Relaxed structures: Fm-3m PbF2(111) on P-1 HfZrO4(001) [baddeleyite (001)]

5 cells of PbF2(111) on 3 of HfZrO4(001), with [1-21] along [110]; the film is strained by +5.0% and +1.0% in the plane and −3.0% along its normal. The learned potential PET-MAD placed the film on the substrate, for up to three pairs of terminations. DFT then relaxed up to 6 Å on each side of the interface, with the rest of the substrate held and the rest of the film rigid, and the same atoms of each slab alone.

The interface (60 F, 24 Hf, 96 O, 30 Pb and 24 Zr atoms), relaxed in r2SCAN+rVV10:
234
Lattice="5.1307 5.1936 0 -10.224 5.1936 0 0 0 53.76" pbc="T T F"
O -6.997 4.133 7.121
O -1.879 4.133 7.121
O 3.239 4.133 7.121
O 0.469 1.612 7.441
O -4.637 6.806 7.441
O 0.481 6.806 7.441
Hf -3.113 2.866 8.045
Hf 2.005 2.866 8.045
Hf -3.101 8.06 8.045
Zr -5.845 5.413 8.249
Zr -0.727 5.413 8.249
Zr 4.391 5.413 8.249
O -4.349 4.178 8.785
O 0.769 4.178 8.785
O -4.337 9.371 8.785
O -2.315 1.336 9.181
O -7.42 6.529 9.181
O -2.302 6.529 9.181
O -7.08 3.843 9.703
O -1.962 3.843 9.703
O 3.156 3.843 9.703
O -0.008 0.973 10.22
O -5.114 6.166 10.22
O 0.005 6.166 10.22
Zr -8.561 5.004 10.614
Zr -3.443 5.004 10.614
Zr 1.675 5.004 10.614
Hf -1.187 2.415 10.997
Hf -6.293 7.608 10.997
Hf -1.174 7.608 10.997
O -4.642 3.546 11.361
O 0.477 3.546 11.361
O -4.629 8.74 11.361
O -7.869 6.522 11.947
O -2.75 6.522 11.947
O 2.368 6.522 11.947
O -7.42 3.974 12.264
O -2.302 3.974 12.264
O 2.816 3.974 12.264
O -0.45 1.769 12.935
O -5.556 6.963 12.935
O -0.438 6.963 12.935
Hf -3.841 2.839 13.212
Hf 1.277 2.839 13.212
Hf -3.829 8.033 13.212
Zr -6.737 5.444 13.64
Zr -1.619 5.444 13.64
Zr 3.499 5.444 13.64
O -5.01 4.355 13.915
O 0.108 4.355 13.915
O -4.997 9.549 13.915
O -8.317 6.572 14.628
O -3.199 6.573 14.628
O 1.92 6.573 14.628
O -2.7 3.871 14.844
O 2.418 3.871 14.844
O -2.688 9.064 14.844
O -0.902 0.894 15.556
O -6.008 6.088 15.556
O -0.889 6.088 15.556
Zr -9.398 4.999 15.831
Zr -4.28 4.999 15.831
Zr 0.838 4.999 15.831
Hf -2.07 2.41 16.259
Hf -7.176 7.604 16.259
Hf -2.058 7.604 16.259
O -5.461 3.48 16.536
O -0.343 3.48 16.536
O -5.449 8.674 16.536
O -8.741 6.489 17.24
O -3.622 6.489 17.24
O 1.496 6.489 17.24
O -3.139 3.943 17.456
O 1.979 3.943 17.456
O -3.127 9.136 17.456
O -1.313 1.758 18.159
O -6.419 6.952 18.159
O -1.3 6.952 18.159
Hf -4.704 2.828 18.436
Hf 0.415 2.828 18.436
Hf -4.691 8.021 18.436
Zr -7.6 5.433 18.864
Zr -2.482 5.433 18.864
Zr 2.637 5.433 18.864
O -5.872 4.344 19.139
O -0.754 4.344 19.139
O -5.86 9.538 19.139
O 1.045 1.368 19.852
O -4.061 6.561 19.852
O 1.057 6.561 19.852
O -3.563 3.859 20.068
O 1.555 3.859 20.068
O -3.55 9.053 20.068
O -6.87 6.077 20.78
O -1.752 6.077 20.78
O 3.367 6.077 20.78
Zr -5.142 4.988 21.055
Zr -0.024 4.988 21.055
Zr -5.13 10.182 21.055
Hf -2.933 2.399 21.483
Hf 2.185 2.399 21.483
Hf -2.92 7.593 21.483
O -6.324 3.469 21.76
O -1.205 3.469 21.76
O -6.311 8.663 21.76
O 0.633 1.276 22.446
O -4.479 6.472 22.457
O 0.649 6.47 22.456
O -4.005 3.921 22.705
O 1.115 3.936 22.713
O -4.002 9.115 22.722
O -2.118 6.875 23.323
O -2.143 1.692 23.356
O -7.26 6.897 23.352
Hf -0.465 2.822 23.664
Hf -5.57 8.002 23.691
Hf -0.439 8.001 23.681
Zr -8.455 5.421 24.095
Zr -3.338 5.428 24.089
Zr 1.787 5.436 24.11
O -6.787 4.259 24.43
O -1.69 4.227 24.477
O 3.43 4.24 24.504
O 0.222 1.362 25.014
O -4.872 6.54 25.045
O 0.278 6.56 25.055
O 0.649 3.887 25.344
O -4.452 3.853 25.366
O -4.469 9.041 25.388
O -7.606 6.23 25.945
O -2.446 6.289 25.867
O 2.671 6.213 26.037
Zr -6.048 4.949 26.356
Zr 4.201 4.905 26.423
Zr -0.943 4.999 26.38
Hf 1.314 2.396 26.581
Hf -3.743 2.387 26.738
Hf -3.748 7.533 26.697
O -2.314 8.949 27.162
O 2.931 3.525 27.273
O -2.388 3.93 27.285
O 0.12 1.082 27.59
O 0.091 6.244 27.616
O -5.145 6.308 27.658
F -5.035 3.662 27.897
F 0.244 3.652 27.925
F -4.789 8.914 28.05
F -2.638 6.767 28.48
F -2.913 2.03 28.782
Pb -6.349 7.704 29.345
Pb -3.375 4.723 29.351
Pb -2.272 8.821 29.624
Pb -0.455 1.678 29.733
Pb 0.771 5.554 29.69
F 3.646 4.836 30.092
F -8.522 5.985 30.247
F -1.26 4.418 30.295
F -0.316 7.506 30.397
F -4.185 7.597 30.404
F -3.513 4.647 32.105
F -6.545 7.72 32.153
F -2.39 8.8 32.205
F -0.421 1.503 32.301
F 0.658 5.638 32.339
Pb -5.173 2.875 32.903
Pb -1.151 4.006 32.932
Pb 3.047 4.921 32.94
Pb -8.244 6.027 32.882
Pb -4.183 7.075 32.883
F -2.799 2.186 33.676
F 1.298 3.225 33.676
F -5.862 5.302 33.676
F -1.765 6.341 33.676
F -4.829 9.457 33.676
F -5.178 2.899 35.404
F -1.081 3.937 35.404
F 3.016 4.976 35.404
F -8.242 6.015 35.404
F -4.145 7.053 35.404
Pb -2.796 2.197 36.191
Pb 1.301 3.236 36.191
Pb -5.86 5.313 36.191
Pb -1.762 6.352 36.191
Pb -4.826 9.468 36.191
F -0.412 1.494 36.976
F -3.475 4.61 36.976
F 0.622 5.649 36.976
F -6.539 7.726 36.976
F -2.442 8.765 36.976
F -2.792 2.206 38.704
F 1.305 3.245 38.704
F -5.855 5.322 38.704
F -1.758 6.361 38.704
F -4.822 9.477 38.704
Pb -0.409 1.504 39.491
Pb -3.473 4.62 39.491
Pb 0.624 5.659 39.491
Pb -6.536 7.737 39.491
Pb -2.439 8.775 39.491
F -5.186 2.879 40.276
F -1.089 3.917 40.276
F 3.008 4.956 40.276
F -8.249 5.995 40.276
F -4.152 7.033 40.276
F -0.405 1.514 42.004
F -3.468 4.63 42.004
F 0.629 5.669 42.004
F -6.532 7.746 42.004
F -2.435 8.785 42.004
Pb -5.177 2.887 42.816
Pb -1.08 3.926 42.816
Pb 3.017 4.965 42.816
Pb -8.241 6.003 42.816
Pb -4.144 7.042 42.816
F -2.803 2.183 43.703
F 1.294 3.221 43.703
F -5.866 5.299 43.703
F -1.769 6.337 43.703
F -4.833 9.454 43.703
F -5.177 2.909 45.223
F -1.08 3.948 45.223
F 3.017 4.986 45.223
F -8.241 6.025 45.223
F -4.144 7.064 45.223
Pb -2.784 2.217 46.092
Pb 1.313 3.256 46.092
Pb -5.847 5.333 46.092
Pb -1.75 6.372 46.092
Pb -4.813 9.488 46.092
F -0.408 1.518 46.589
F -3.471 4.634 46.589
F 0.626 5.673 46.589
F -6.535 7.75 46.589
F -2.438 8.789 46.589

The strained slab of Fm-3m PbF2(111) alone (60 F and 30 Pb atoms), relaxed in r2SCAN+rVV10:
90
Lattice="5.1307 5.1936 0 -10.224 5.1936 0 0 0 30.72" pbc="T T F"
F -2.801 2.186 6.665
F 1.295 3.214 6.669
F -5.865 5.295 6.668
F -1.764 6.337 6.665
F -4.832 9.451 6.668
Pb -0.427 1.497 7.144
Pb -3.488 4.618 7.147
Pb 0.612 5.648 7.141
Pb -2.457 8.766 7.143
Pb -6.558 7.728 7.15
F -5.194 2.869 7.992
F -1.095 3.908 7.998
F 3.003 4.945 7.998
F -8.262 5.98 7.994
F -4.159 7.027 7.988
F -0.4 1.524 9.513
F -3.467 4.636 9.515
F 0.634 5.676 9.512
F -6.535 7.756 9.519
F -2.432 8.795 9.509
Pb -5.186 2.891 10.398
Pb -1.089 3.931 10.401
Pb 3.01 4.971 10.4
Pb -8.25 6.007 10.398
Pb -4.154 7.048 10.391
F -2.801 2.196 11.196
F 1.296 3.235 11.196
F -5.865 5.312 11.196
F -1.767 6.351 11.196
F -4.831 9.467 11.196
F -5.181 2.909 12.924
F -1.084 3.947 12.924
F 3.014 4.986 12.924
F -8.244 6.025 12.924
F -4.147 7.063 12.924
Pb -2.798 2.207 13.711
Pb 1.299 3.246 13.711
Pb -5.862 5.323 13.711
Pb -1.765 6.362 13.711
Pb -4.828 9.478 13.711
F -0.414 1.504 14.496
F -3.478 4.62 14.496
F 0.619 5.658 14.496
F -6.541 7.736 14.496
F -2.444 8.775 14.496
F -2.794 2.216 16.224
F 1.303 3.255 16.224
F -5.857 5.332 16.224
F -1.76 6.371 16.224
F -4.824 9.487 16.224
Pb -0.412 1.514 17.011
Pb -3.475 4.63 17.011
Pb 0.622 5.669 17.011
Pb -6.538 7.747 17.011
Pb -2.441 8.785 17.011
F -5.188 2.889 17.796
F -1.091 3.927 17.796
F 3.006 4.966 17.796
F -8.251 6.005 17.796
F -4.154 7.043 17.796
F -0.407 1.524 19.524
F -3.47 4.64 19.524
F 0.627 5.678 19.524
F -6.534 7.756 19.524
F -2.437 8.795 19.524
Pb -5.18 2.897 20.336
Pb -1.083 3.936 20.336
Pb 3.014 4.975 20.336
Pb -8.243 6.013 20.336
Pb -4.146 7.052 20.336
F -2.805 2.192 21.223
F 1.292 3.231 21.223
F -5.868 5.309 21.223
F -1.771 6.347 21.223
F -4.835 9.463 21.223
F -5.18 2.919 22.743
F -1.083 3.957 22.743
F 3.015 4.996 22.743
F -8.243 6.035 22.743
F -4.146 7.074 22.743
Pb -2.786 2.227 23.612
Pb 1.311 3.266 23.612
Pb -5.849 5.343 23.612
Pb -1.752 6.382 23.612
Pb -4.816 9.498 23.612
F -0.41 1.528 24.109
F -3.474 4.644 24.109
F 0.624 5.683 24.109
F -6.537 7.76 24.109
F -2.44 8.799 24.109

The interface (60 F, 24 Hf, 96 O, 30 Pb and 24 Zr atoms), relaxed in r2SCAN+rVV10:
234
Lattice="5.1307 5.1936 0 -10.224 5.1936 0 0 0 53.76" pbc="T T F"
O -2.308 3.72 7.082
O 2.811 3.72 7.082
O -2.295 8.914 7.082
O -0.012 1.075 7.425
O -5.118 6.268 7.425
O 0 6.268 7.425
Zr -8.667 5.01 7.978
Zr -3.549 5.01 7.978
Zr 1.569 5.01 7.978
Hf -1.179 2.48 8.259
Hf -6.285 7.673 8.259
Hf -1.166 7.673 8.259
O -4.761 3.677 8.741
O 0.357 3.677 8.741
O -4.749 8.871 8.741
O -7.862 6.55 9.148
O -2.744 6.55 9.148
O 2.374 6.55 9.148
O -7.486 3.999 9.652
O -2.368 3.999 9.652
O 2.75 3.999 9.652
O -0.429 1.725 10.189
O -5.535 6.919 10.189
O -0.416 6.919 10.189
Hf -3.852 2.856 10.564
Hf 1.266 2.856 10.564
Hf -3.84 8.049 10.564
Zr -6.717 5.453 10.945
Zr -1.599 5.453 10.945
Zr 3.519 5.453 10.945
O -5.051 4.308 11.309
O 0.067 4.308 11.309
O -5.039 9.502 11.309
O -8.306 6.553 11.904
O -3.188 6.553 11.904
O 1.931 6.553 11.904
O -2.725 3.861 12.214
O 2.393 3.861 12.214
O -2.712 9.055 12.214
O -0.902 0.894 12.9
O -6.008 6.088 12.9
O -0.889 6.088 12.9
Zr -9.398 4.999 13.175
Zr -4.28 4.999 13.175
Zr 0.838 4.999 13.175
Hf -2.07 2.41 13.603
Hf -7.176 7.604 13.603
Hf -2.058 7.604 13.603
O -5.461 3.48 13.88
O -0.343 3.48 13.88
O -5.449 8.674 13.88
O -8.741 6.489 14.584
O -3.622 6.489 14.584
O 1.496 6.489 14.584
O -3.139 3.943 14.8
O 1.979 3.943 14.8
O -3.127 9.136 14.8
O -1.313 1.758 15.503
O -6.419 6.952 15.503
O -1.3 6.952 15.503
Hf -4.704 2.828 15.781
Hf 0.415 2.828 15.781
Hf -4.691 8.021 15.781
Zr -7.6 5.433 16.209
Zr -2.482 5.433 16.209
Zr 2.637 5.433 16.209
O -5.872 4.344 16.484
O -0.754 4.344 16.484
O -5.86 9.538 16.484
O 1.045 1.368 17.196
O -4.061 6.561 17.196
O 1.057 6.561 17.196
O -3.563 3.859 17.412
O 1.555 3.859 17.412
O -3.55 9.053 17.412
O -6.87 6.077 18.124
O -1.752 6.077 18.124
O 3.367 6.077 18.124
Zr -5.142 4.988 18.399
Zr -0.024 4.988 18.399
Zr -5.13 10.182 18.399
Hf -2.933 2.399 18.827
Hf 2.185 2.399 18.827
Hf -2.92 7.593 18.827
O -6.324 3.469 19.104
O -1.205 3.469 19.104
O -6.311 8.663 19.104
O 0.621 1.284 19.808
O -4.485 6.478 19.808
O 0.633 6.478 19.808
O -4.002 3.932 20.024
O 1.117 3.932 20.024
O -3.989 9.125 20.024
O -2.175 1.747 20.727
O -7.281 6.941 20.727
O -2.163 6.941 20.727
Hf -0.448 2.817 21.005
Hf -5.554 8.01 21.005
Hf -0.435 8.01 21.005
Zr -8.462 5.421 21.432
Zr -3.344 5.422 21.432
Zr 1.774 5.422 21.432
O -6.735 4.333 21.708
O -1.617 4.333 21.708
O 3.502 4.333 21.708
O 0.193 1.358 22.405
O 0.204 6.549 22.414
O -4.914 6.55 22.406
O -4.421 3.853 22.648
O 0.69 3.857 22.675
O -4.422 9.048 22.68
O -2.599 6.079 23.338
O 2.537 6.093 23.307
O -7.722 6.091 23.35
Zr -6.013 4.967 23.616
Zr 4.211 4.968 23.644
Zr -0.882 4.98 23.657
Hf -3.773 2.376 24.046
Hf 1.31 2.391 24.062
Hf -3.778 7.561 24.052
O -2.076 8.67 24.345
O -2.082 3.511 24.408
O 3.023 3.48 24.403
O -0.201 1.248 24.983
O -5.318 6.428 24.983
O -0.165 6.46 25.014
O -4.871 3.901 25.271
O 0.255 3.933 25.351
O -4.88 9.059 25.361
O -2.92 1.621 25.872
O -2.95 6.848 25.939
O -8.126 6.867 26.003
Hf -1.328 2.824 26.339
Hf -6.445 7.901 26.291
Hf -1.368 8.076 26.288
Zr -9.336 5.369 26.607
Zr -4.143 5.353 26.581
Zr 0.902 5.53 26.691
O -7.654 4.311 27.004
O -2.53 4.218 27.152
O 2.828 4.204 27.236
O -0.505 1.379 27.599
O -5.352 6.732 27.589
O -0.56 6.667 27.577
F -5.24 4.017 27.84
F 0.1 3.943 27.89
F 1.851 6.547 28.414
F -4.656 9.453 28.42
Pb 3.518 5.174 29.186
Pb -7.91 6.038 29.742
Pb -3.996 7.128 29.715
Pb 0.026 7.66 29.691
Pb -1.182 3.973 29.878
F -7.263 3.86 30.331
F -4.199 4.912 30.412
F 0.697 5.092 30.41
F -1.749 6.21 30.446
F -6.269 7.601 30.395
F 0.186 1.863 30.473
F -8.017 5.953 31.991
F -4.059 7.189 32.155
F -1.033 3.876 32.28
F 3.171 4.997 32.336
F -5.014 2.864 32.38
Pb -0.318 1.532 32.944
Pb -3.445 4.71 32.899
Pb 0.793 5.622 32.939
Pb -2.194 8.727 32.936
Pb -6.394 7.891 32.959
F -2.652 2.224 33.718
F 1.445 3.262 33.718
F -5.715 5.34 33.718
F -1.618 6.378 33.718
F -4.682 9.495 33.718
F -0.272 1.511 35.446
F -3.336 4.627 35.446
F 0.762 5.666 35.446
F -6.399 7.743 35.446
F -2.302 8.782 35.446
Pb -2.654 2.213 36.233
Pb 1.443 3.252 36.233
Pb -5.718 5.329 36.233
Pb -1.621 6.368 36.233
Pb -4.684 9.484 36.233
F -5.039 2.916 37.018
F -0.942 3.955 37.018
F 3.155 4.993 37.018
F -8.102 6.032 37.018
F -4.005 7.071 37.018
F -2.659 2.203 38.746
F 1.438 3.242 38.746
F -5.723 5.32 38.746
F -1.625 6.358 38.746
F -4.689 9.474 38.746
Pb -5.041 2.905 39.533
Pb -0.944 3.944 39.533
Pb 3.153 4.983 39.533
Pb -8.105 6.021 39.533
Pb -4.008 7.06 39.533
F -0.265 1.531 40.318
F -3.328 4.647 40.318
F 0.769 5.686 40.318
F -6.392 7.763 40.318
F -2.295 8.802 40.318
F -5.046 2.896 42.046
F -0.949 3.935 42.046
F 3.148 4.973 42.046
F -8.109 6.012 42.046
F -4.012 7.051 42.046
Pb -0.273 1.522 42.858
Pb -3.337 4.639 42.858
Pb 0.76 5.677 42.858
Pb -6.4 7.755 42.858
Pb -2.303 8.793 42.858
F -2.648 2.227 43.745
F 1.449 3.266 43.745
F -5.711 5.343 43.745
F -1.614 6.382 43.745
F -4.678 9.498 43.745
F -0.273 1.501 45.264
F -3.337 4.617 45.264
F 0.76 5.656 45.264
F -6.4 7.733 45.264
F -2.303 8.772 45.264
Pb -2.667 2.192 46.133
Pb 1.43 3.231 46.133
Pb -5.731 5.309 46.133
Pb -1.633 6.347 46.133
Pb -4.697 9.463 46.133
F -5.043 2.892 46.63
F -0.946 3.93 46.63
F 3.151 4.969 46.63
F -8.106 6.008 46.63
F -4.009 7.047 46.63
